Relaxed crystal structures

Ag2InGe (P63/mmc), relaxed in r2SCAN:
{"group": "P6_3/mmc", "cell": {"a": 3.146, "c": 17.956}, "sites": [["Ag", "4f", "1/3", "2/3", 0.1203], ["In", "2b", 0, 0, 0.25], ["Ge", "2a", 0, 0, 0]]}

Ag2InGe (Pmma), relaxed in r2SCAN:
{"group": "Pmma", "cell": {"a": 4.283, "b": 4.017, "c": 18.967}, "sites": [["Ge", "2e", 0.25, 0, 0.0359], ["Ge", "2f", 0.25, 0.5, 0.1132], ["In", "2f", 0.75, 0.5, 0.2036], ["Ag", "2e", 0.25, 0, 0.223], ["Ag", "2f", 0.25, 0.5, 0.3305], ["Ag", "2e", 0.75, 0, 0.3229], ["Ag", "2f", 0.75, 0.5, 0.443], ["In", "2e", 0.25, 0, 0.4372]]}

Ag2InGe (F-43m), relaxed in r2SCAN:
{"group": "F-43m", "cell": {"a": 6.801}, "sites": [["Ge", "4a", 0, 0, 0], ["In", "4c", 0.25, 0.25, 0.25], ["Ag", "4b", 0.5, 0.5, 0.5], ["Ag", "4d", 0.75, 0.75, 0.75]]}

Ag2InGe (Cmmm), relaxed in r2SCAN:
{"group": "Cmmm", "cell": {"a": 4.141, "b": 37.213, "c": 4.154}, "sites": [["Ag", "2a", 0, 0, 0], ["Ag", "2c", 0.5, 0, 0.5], ["In", "4j", 0, 0.057, 0.5], ["Ag", "4i", 0.5, 0.0568, 0], ["In", "4j", 0.5, 0.1227, 0.5], ["Ag", "4i", 0, 0.1141, 0], ["Ag", "4i", 0.5, 0.1742, 0], ["Ge", "4j", 0, 0.1861, 0.5], ["Ge", "4i", 0, 0.2284, 0]]}

Ag2InGe (Pmma), relaxed in r2SCAN:
{"group": "Pmma", "cell": {"a": 4.19, "b": 4.004, "c": 19.447}, "sites": [["Ge", "2e", 0.25, 0, 0.036], ["Ge", "2f", 0.25, 0.5, 0.1126], ["Ag", "2f", 0.75, 0.5, 0.2001], ["In", "2e", 0.25, 0, 0.2222], ["Ag", "2f", 0.25, 0.5, 0.3326], ["Ag", "2e", 0.75, 0, 0.323], ["In", "2f", 0.75, 0.5, 0.4374], ["Ag", "2e", 0.25, 0, 0.4433]]}

Ag2InGe (Pmma), relaxed in r2SCAN:
{"group": "Pmma", "cell": {"a": 4.163, "b": 4.13, "c": 93.22}, "sites": [["Ge", "2e", 0.25, 0, 0.0074], ["Ge", "2f", 0.25, 0.5, 0.0223], ["Ge", "2f", 0.75, 0.5, 0.0371], ["Ge", "2e", 0.75, 0, 0.0521], ["Ge", "2e", 0.25, 0, 0.0669], ["Ge", "2f", 0.25, 0.5, 0.0818], ["Ge", "2f", 0.75, 0.5, 0.0966], ["Ge", "2e", 0.75, 0, 0.1116], ["Ge", "2e", 0.25, 0, 0.1265], ["Ge", "2f", 0.25, 0.5, 0.1419], ["In", "2f", 0.75, 0.5, 0.1609], ["Ag", "2e", 0.25, 0, 0.1642], ["Ag", "2f", 0.25, 0.5, 0.1861], ["Ag", "2e", 0.75, 0, 0.1848], ["In", "2e", 0.25, 0, 0.2077], ["Ag", "2f", 0.75, 0.5, 0.2089], ["In", "2e", 0.75, 0, 0.2331], ["Ag", "2f", 0.25, 0.5, 0.2318], ["Ag", "2e", 0.25, 0, 0.2554], ["Ag", "2f", 0.75, 0.5, 0.2551], ["In", "2f", 0.25, 0.5, 0.2776], ["Ag", "2e", 0.75, 0, 0.2786], ["In", "2f", 0.75, 0.5, 0.303], ["Ag", "2e", 0.25, 0, 0.3017], ["Ag", "2f", 0.25, 0.5, 0.3252], ["Ag", "2e", 0.75, 0, 0.3252], ["In", "2e", 0.25, 0, 0.3475], ["Ag", "2f", 0.75, 0.5, 0.3486], ["In", "2e", 0.75, 0, 0.3728], ["Ag", "2f", 0.25, 0.5, 0.3718], ["Ag", "2e", 0.25, 0, 0.3952], ["Ag", "2f", 0.75, 0.5, 0.3951], ["In", "2f", 0.25, 0.5, 0.4174], ["Ag", "2e", 0.75, 0, 0.4187], ["In", "2f", 0.75, 0.5, 0.4427], ["Ag", "2e", 0.25, 0, 0.4417], ["Ag", "2f", 0.25, 0.5, 0.4652], ["Ag", "2e", 0.75, 0, 0.465], ["In", "2e", 0.25, 0, 0.4873], ["Ag", "2f", 0.75, 0.5, 0.4885]]}

Ag2InGe (P21/m), relaxed in r2SCAN:
{"group": "P2_1/m", "cell": {"a": 6.842, "b": 4.05, "c": 58.522, "beta": 90.96}, "sites": [["In", "2e", 0.3363, 0.25, 0.0064], ["Ag", "2e", 0.0469, 0.75, 0.0177], ["Ag", "2e", 0.7497, 0.25, 0.029], ["Ag", "2e", 0.4555, 0.75, 0.0407], ["Ag", "2e", 0.1589, 0.25, 0.0522], ["In", "2e", 0.8691, 0.75, 0.0632], ["In", "2e", 0.5423, 0.25, 0.0762], ["Ag", "2e", 0.252, 0.75, 0.0874], ["Ag", "2e", 0.9555, 0.25, 0.0989], ["Ag", "2e", 0.6606, 0.75, 0.1104], ["Ag", "2e", 0.3636, 0.25, 0.1219], ["In", "2e", 0.0736, 0.75, 0.1332], ["In", "2e", 0.7479, 0.25, 0.1459], ["Ag", "2e", 0.4573, 0.75, 0.1571], ["Ag", "2e", 0.1582, 0.25, 0.1686], ["Ag", "2e", 0.8654, 0.75, 0.1807], ["Ag", "2e", 0.5673, 0.25, 0.1914], ["In", "2e", 0.2755, 0.75, 0.2026], ["In", "2e", 0.9494, 0.25, 0.2165], ["Ag", "2e", 0.6555, 0.75, 0.2264], ["Ag", "2e", 0.3586, 0.25, 0.238], ["Ag", "2e", 0.0627, 0.75, 0.2508], ["Ag", "2e", 0.7683, 0.25, 0.2614], ["In", "2e", 0.4733, 0.75, 0.2718], ["Ag", "2e", 0.161, 0.25, 0.2835], ["Ag", "2e", 0.8742, 0.75, 0.2969], ["Ag", "2e", 0.5682, 0.25, 0.3063], ["Ag", "2e", 0.2692, 0.75, 0.3157], ["In", "2e", 1.0036, 0.25, 0.3323], ["In", "2e", 0.6415, 0.75, 0.3387], ["Ge", "2e", 0.5737, 0.75, 0.3825], ["Ge", "2e", 0.0654, 0.25, 0.3785], ["Ge", "2e", 0.7416, 0.25, 0.396], ["Ge", "2e", 0.2311, 0.75, 0.3934], ["Ge", "2e", 0.7463, 0.25, 0.4377], ["Ge", "2e", 0.243, 0.75, 0.436], ["Ge", "2e", 0.9125, 0.75, 0.4513], ["Ge", "2e", 0.4089, 0.25, 0.4506], ["Ge", "2e", 0.9178, 0.75, 0.493], ["Ge", "2e", 0.4162, 0.25, 0.4929]]}

Ag2InGe (P21/m), no spin, relaxed in r2SCAN:
{"group": "P2_1/m", "cell": {"a": 6.799, "b": 4.007, "c": 24.467, "beta": 94.84}, "sites": [["In", "2e", 0.3405, 0.25, 0.0189], ["Ag", "2e", 0.0498, 0.75, 0.0429], ["Ag", "2e", 0.7584, 0.25, 0.0683], ["Ag", "2e", 0.4729, 0.75, 0.1012], ["Ag", "2e", 0.1829, 0.25, 0.1273], ["In", "2e", 0.8938, 0.75, 0.1524], ["Ag", "2e", 0.5899, 0.25, 0.1801], ["Ag", "2e", 0.3097, 0.75, 0.2129], ["Ag", "2e", 0.0117, 0.25, 0.2366], ["Ag", "2e", 0.7165, 0.75, 0.2587], ["In", "2e", 0.4576, 0.25, 0.2981], ["In", "2e", 0.0988, 0.75, 0.3159], ["Ge", "2e", 0.0663, 0.75, 0.4221], ["Ge", "2e", 0.5491, 0.25, 0.4084], ["Ge", "2e", 0.244, 0.25, 0.4554], ["Ge", "2e", 0.724, 0.75, 0.4432]]}

Ag2InGe (Cmcm), relaxed in r2SCAN:
{"group": "Cmcm", "cell": {"a": 4.097, "b": 115.327, "c": 4.15}, "sites": [["Ag", "4c", 0, 0.1004, 0.25], ["Ag", "4c", 0, 0.1757, 0.25], ["Ag", "4c", 0, 0.2128, 0.25], ["Ag", "4c", 0, 0.25, 0.25], ["Ag", "4c", 0, 0.2872, 0.25], ["Ag", "4c", 0, 0.3244, 0.25], ["Ag", "4c", 0, 0.3623, 0.25], ["Ag", "4c", 0, 0.6182, 0.25], ["Ag", "4c", 0, 0.6942, 0.25], ["Ag", "4c", 0, 0.7686, 0.25], ["Ag", "4c", 0, 0.8436, 0.25], ["Ag", "4c", 0, 0.8811, 0.25], ["In", "4c", 0, 0.1368, 0.25], ["In", "4c", 0, 0.4003, 0.25], ["In", "4c", 0, 0.6577, 0.25], ["In", "4c", 0, 0.7314, 0.25], ["In", "4c", 0, 0.8057, 0.25], ["In", "4c", 0, 0.9192, 0.25], ["Ge", "4c", 0, 0.0181, 0.25], ["Ge", "4c", 0, 0.0665, 0.25], ["Ge", "4c", 0, 0.4577, 0.25], ["Ge", "4c", 0, 0.506, 0.25], ["Ge", "4c", 0, 0.5544, 0.25], ["Ge", "4c", 0, 0.9698, 0.25]]}

Ag2InGe (Cmcm), no spin, relaxed in r2SCAN:
{"group": "Cmcm", "cell": {"a": 4.117, "b": 190.142, "c": 4.137}, "sites": [["Ge", "4c", 0, 0.5036, 0.25], ["Ge", "4c", 0, 0.011, 0.25], ["Ge", "4c", 0, 0.9817, 0.25], ["Ge", "4c", 0, 0.4744, 0.25], ["Ge", "4c", 0, 0.5329, 0.25], ["Ge", "4c", 0, 0.0403, 0.25], ["Ge", "4c", 0, 0.9524, 0.25], ["Ge", "4c", 0, 0.4451, 0.25], ["Ge", "4c", 0, 0.5623, 0.25], ["Ge", "4c", 0, 0.0696, 0.25], ["In", "4c", 0, 0.9217, 0.25], ["Ag", "4c", 0, 0.0902, 0.25], ["In", "4c", 0, 0.4103, 0.25], ["Ag", "4c", 0, 0.601, 0.25], ["Ag", "4c", 0, 0.8986, 0.25], ["In", "4c", 0, 0.1122, 0.25], ["Ag", "4c", 0, 0.3872, 0.25], ["In", "4c", 0, 0.6248, 0.25], ["Ag", "4c", 0, 0.8759, 0.25], ["Ag", "4c", 0, 0.1358, 0.25], ["Ag", "4c", 0, 0.3643, 0.25], ["In", "4c", 0, 0.8532, 0.25], ["Ag", "4c", 0, 0.6473, 0.25], ["In", "4c", 0, 0.3406, 0.25], ["Ag", "4c", 0, 0.1588, 0.25], ["Ag", "4c", 0, 0.6704, 0.25], ["Ag", "4c", 0, 0.8296, 0.25], ["In", "4c", 0, 0.1814, 0.25], ["Ag", "4c", 0, 0.318, 0.25], ["In", "4c", 0, 0.694, 0.25], ["Ag", "4c", 0, 0.8067, 0.25], ["Ag", "4c", 0, 0.205, 0.25], ["Ag", "4c", 0, 0.2951, 0.25], ["In", "4c", 0, 0.7838, 0.25], ["Ag", "4c", 0, 0.7162, 0.25], ["Ag", "4c", 0, 0.2275, 0.25], ["Ag", "4c", 0, 0.2725, 0.25], ["In", "4c", 0, 0.7387, 0.25], ["Ag", "4c", 0, 0.7613, 0.25], ["Ag", "4c", 0, 0.25, 0.25]]}
